Relaxed structures from a DFT study of these cases:
- Ta (Im-3m)
- pseudomorphic Ta on bare TiC(100)

They can include metastable forms and reference structures, such as a clean host or a free molecule. Learned potentials proposed many of the starting structures, and made any amorphous part.

Whole layers (C4TaTi4, net moment 0.8 μB), relaxed in r2SCAN+rVV10 with the first 4 atoms held:
9
Lattice="2.5421 -1.6947 0 1.6947 2.5421 0 0 0 28.5" pbc="T T F"
Ti 0 0 2
C 2.118 0.424 2
C 0 0 4.16
Ti 2.118 0.424 4.16
Ti 0 0 6.301
C 2.118 0.424 6.321
Ti 2.118 0.424 8.381
C 0 0 8.533
Ta 0 0 10.578

Whole layers (C4TaTi4, net moment 1 μB), relaxed in r2SCAN+rVV10 with the first 4 atoms held:
9
Lattice="2.5421 -1.6947 0 1.6947 2.5421 0 0 0 28.5" pbc="T T F"
Ti 0 0 2
C 2.118 0.424 2
C 0 0 4.16
Ti 2.118 0.424 4.16
Ti 0 0 6.282
C 2.118 0.424 6.314
Ti 2.118 0.424 8.366
C 0 0 8.663
Ta 2.118 0.424 10.972

Whole layers (C4TaTi4), relaxed in r2SCAN+rVV10 with the first 4 atoms held:
9
Lattice="2.5421 -1.6947 0 1.6947 2.5421 0 0 0 28.5" pbc="T T F"
Ti 0 0 2
C 2.118 0.424 2
C 0 0 4.16
Ti 2.118 0.424 4.16
C 2.118 0.423 6.323
Ti 1.695 2.542 6.265
Ti 2.118 0.424 8.392
C 0 0 8.905
Ta 1.271 -0.848 10.627

Whole layers (C4TaTi4, net moment 0.4 μB), relaxed in PBEsol with the first 4 atoms held:
9
Lattice="2.5421 -1.6947 0 1.6947 2.5421 0 0 0 28.5" pbc="T T F"
Ti 0 0 2
C 2.118 0.424 2
C 0 0 4.16
Ti 2.118 0.424 4.16
Ti 0 0 6.284
C 2.118 0.424 6.296
Ti 2.118 0.424 8.342
C 0 0 8.492
Ta 0 0 10.527

Whole layers (C4TaTi4, net moment 0.3 μB), relaxed in rev-vdW-DF2 with the first 4 atoms held:
9
Lattice="2.5421 -1.6947 0 1.6947 2.5421 0 0 0 28.5" pbc="T T F"
Ti 0 0 2
C 2.118 0.424 2
C 0 0 4.16
Ti 2.118 0.424 4.16
Ti 0 0 6.301
C 2.118 0.424 6.316
Ti 2.118 0.424 8.376
C 0 0 8.531
Ta 0 0 10.585

Whole layers (C4TaTi4, net moment 0.7 μB), relaxed in RPBE with the first 4 atoms held:
9
Lattice="2.5421 -1.6947 0 1.6947 2.5421 0 0 0 28.5" pbc="T T F"
Ti 0 0 2
C 2.118 0.424 2
C 0 0 4.16
Ti 2.118 0.424 4.16
Ti 0 0 6.33
C 2.118 0.424 6.348
Ti 2.118 0.424 8.433
C 0 0 8.598
Ta 0 0 10.67

Whole layers (C4Ta2Ti4), relaxed in r2SCAN+rVV10 with the first 4 atoms held:
10
Lattice="2.5421 -1.6947 0 1.6947 2.5421 0 0 0 28.5" pbc="T T F"
Ti 0 0 2
C 2.118 0.424 2
C 0 0 4.16
Ti 2.118 0.424 4.16
Ti 0 0 6.292
C 2.118 0.424 6.323
Ti 2.118 0.424 8.38
C 0 0 8.539
Ta 0 0 10.664
Ta 2.118 0.424 12.619

Whole layers (C4Ta2Ti4), relaxed in r2SCAN+rVV10 with the first 4 atoms held:
10
Lattice="2.5421 -1.6947 0 1.6947 2.5421 0 0 0 28.5" pbc="T T F"
Ti 0 0 2
C 2.118 0.424 2
C 0 0 4.16
Ti 2.118 0.424 4.16
Ti 2.541 -1.694 6.292
C 2.116 0.425 6.323
Ti 2.113 0.427 8.382
C 2.537 -1.691 8.539
Ta 2.463 -1.642 10.68
Ta 1.756 0.665 12.627

Whole layers (C4Ta2Ti4, net moment 0.9 μB), relaxed in r2SCAN+rVV10 with the first 4 atoms held:
10
Lattice="2.5421 -1.6947 0 1.6947 2.5421 0 0 0 28.5" pbc="T T F"
Ti 0 0 2
C 2.118 0.424 2
C 0 0 4.16
Ti 2.118 0.424 4.16
Ti 0 0 6.281
C 2.118 0.424 6.326
Ti 2.118 0.424 8.371
C 0 0 8.571
Ta 2.118 0.424 11.206
Ta 0 0 12.947

Whole layers (C4Ta2Ti4), relaxed in PBEsol with the first 4 atoms held:
10
Lattice="2.5421 -1.6947 0 1.6947 2.5421 0 0 0 28.5" pbc="T T F"
Ti 0 0 2
C 2.118 0.424 2
C 0 0 4.16
Ti 2.118 0.424 4.16
Ti 0 0 6.276
C 2.118 0.426 6.298
Ti 2.119 0.424 8.347
C 2.542 -1.689 8.494
Ta 2.522 -1.599 10.629
Ta 2.034 0.835 12.508

Whole layers (C4Ta2Ti4), relaxed in rev-vdW-DF2 with the first 4 atoms held:
10
Lattice="2.5421 -1.6947 0 1.6947 2.5421 0 0 0 28.5" pbc="T T F"
Ti 0 0 2
C 2.118 0.424 2
C 0 0 4.16
Ti 2.118 0.424 4.16
Ti 2.541 -1.694 6.293
C 2.115 0.426 6.318
Ti 2.113 0.428 8.381
C 2.536 -1.691 8.535
Ta 2.459 -1.639 10.685
Ta 1.767 0.658 12.622

Whole layers (C4Ta2Ti4), relaxed in RPBE with the first 4 atoms held:
10
Lattice="2.5421 -1.6947 0 1.6947 2.5421 0 0 0 28.5" pbc="T T F"
Ti 0 0 2
C 2.118 0.424 2
C 0 0 4.16
Ti 2.118 0.424 4.16
Ti 2.541 -1.694 6.321
C 2.116 0.425 6.352
Ti 2.113 0.427 8.438
C 2.538 -1.692 8.608
Ta 2.47 -1.647 10.778
Ta 1.77 0.656 12.774

Whole layers (C4Ta2Ti4), relaxed in r2SCAN+rVV10 with the first 4 atoms held:
10
Lattice="2.5421 -1.6947 0 1.6947 2.5421 0 0 0 28.5" pbc="T T F"
Ti 0 0 2
C 2.118 0.424 2
C 0 0 4.16
Ti 2.118 0.424 4.16
Ti 2.542 -1.694 6.293
C 2.118 0.426 6.323
Ti 2.118 0.426 8.383
C 2.541 -1.689 8.536
Ta 2.523 -1.598 10.682
Ta 2.031 0.854 12.589

Whole layers (C4Ta3Ti4), relaxed in r2SCAN+rVV10 with the first 4 atoms held:
11
Lattice="2.5421 -1.6947 0 1.6947 2.5421 0 0 0 28.5" pbc="T T F"
Ti 0 0 2
C 2.118 0.424 2
C 0 0 4.16
Ti 2.118 0.424 4.16
C 2.118 0.424 6.326
Ti 1.694 2.541 6.274
Ti 2.116 0.42 8.372
C 1.692 2.538 8.787
Ta 1.281 -0.833 10.689
Ta 0.935 1.403 12.682
Ta 1.494 -0.514 14.51

Whole layers (C4Ta3Ti4), relaxed in PBEsol with the first 4 atoms held:
11
Lattice="2.5421 -1.6947 0 1.6947 2.5421 0 0 0 28.5" pbc="T T F"
Ti 0 0 2
C 2.118 0.424 2
C 0 0 4.16
Ti 2.118 0.424 4.16
Ti 0 0 6.273
C 2.118 0.424 6.298
Ti 2.118 0.424 8.347
C 0 0 8.498
Ta 0 0 10.615
Ta 2.118 0.424 12.424
Ta 2.542 -1.694 14.107

Whole layers (C4Ta3Ti4), relaxed in rev-vdW-DF2 with the first 4 atoms held:
11
Lattice="2.5421 -1.6947 0 1.6947 2.5421 0 0 0 28.5" pbc="T T F"
Ti 0 0 2
C 2.118 0.424 2
C 0 0 4.16
Ti 2.118 0.424 4.16
Ti 0 0 6.29
C 2.118 0.424 6.318
Ti 2.118 0.424 8.38
C 0 0 8.539
Ta 0 0 10.67
Ta 2.118 0.424 12.529
Ta 2.541 -1.694 14.26

Whole layers (C4Ta3Ti4), relaxed in RPBE with the first 4 atoms held:
11
Lattice="2.5421 -1.6947 0 1.6947 2.5421 0 0 0 28.5" pbc="T T F"
Ti 0 0 2
C 2.118 0.424 2
C 0 0 4.16
Ti 2.118 0.424 4.16
Ti 0 0 6.319
C 2.119 0.424 6.353
Ti 2.117 0.422 8.436
C 0.002 0.003 8.618
Ta 0.012 0.018 10.759
Ta 2.207 0.557 12.856
Ta 0.238 0.357 14.788

Whole layers (C4Ta3Ti4), relaxed in r2SCAN+rVV10 with the first 4 atoms held:
11
Lattice="2.5421 -1.6947 0 1.6947 2.5421 0 0 0 28.5" pbc="T T F"
Ti 0 0 2
C 2.118 0.424 2
C 0 0 4.16
Ti 2.118 0.424 4.16
C 2.118 0.423 6.324
Ti 1.694 2.542 6.288
Ti 2.118 0.423 8.38
C 4.236 0.846 8.545
Ta 4.236 0.846 10.666
Ta 2.117 0.423 12.514
Ta 4.235 0.846 14.24
